Relaxed structures: Er3InO

In Er3InO, every O atom was replaced by C or N. Each began in the structure of Er3InO, and the atoms and the lattice relaxed within its symmetry.

Er3InC (Pm-3m), spin-polarized, not the ground state, relaxed in PBEsol (our DFT code):
{"group": "Pm-3m", "cell": {"a": 4.834}, "sites": [["C", "1b", 0.5, 0.5, 0.5], ["Er", "3c", 0, 0.5, 0.5], ["In", "1a", 0, 0, 0]]}

Er3InC (Pm-3m), spin-polarized, not the ground state, relaxed in r2SCAN (VASP):
{"group": "Pm-3m", "cell": {"a": 4.848}, "sites": [["C", "1b", 0.5, 0.5, 0.5], ["Er", "3c", 0, 0.5, 0.5], ["In", "1a", 0, 0, 0]]}

Er3InN (Pm-3m), spin-polarized, relaxed in PBEsol (our DFT code):
{"group": "Pm-3m", "cell": {"a": 4.758}, "sites": [["Er", "3c", 0, 0.5, 0.5], ["In", "1a", 0, 0, 0], ["N", "1b", 0.5, 0.5, 0.5]]}

Er3InN (Pm-3m), spin-polarized, relaxed in r2SCAN (VASP):
{"group": "Pm-3m", "cell": {"a": 4.778}, "sites": [["Er", "3c", 0, 0.5, 0.5], ["In", "1a", 0, 0, 0], ["N", "1b", 0.5, 0.5, 0.5]]}

Er3InC (Pm-3m), held on the lattice of Er3InO, spin-polarized, relaxed in PBEsol (our DFT code):
{"group": "Pm-3m", "cell": {"a": 4.73}, "sites": [["C", "1b", 0.5, 0.5, 0.5], ["Er", "3c", 0, 0.5, 0.5], ["In", "1a", 0, 0, 0]]}

Er3InC (Pm-3m), held on the lattice of Er3InO, spin-polarized, relaxed in r2SCAN (VASP):
{"group": "Pm-3m", "cell": {"a": 4.752}, "sites": [["C", "1b", 0.5, 0.5, 0.5], ["Er", "3c", 0, 0.5, 0.5], ["In", "1a", 0, 0, 0]]}
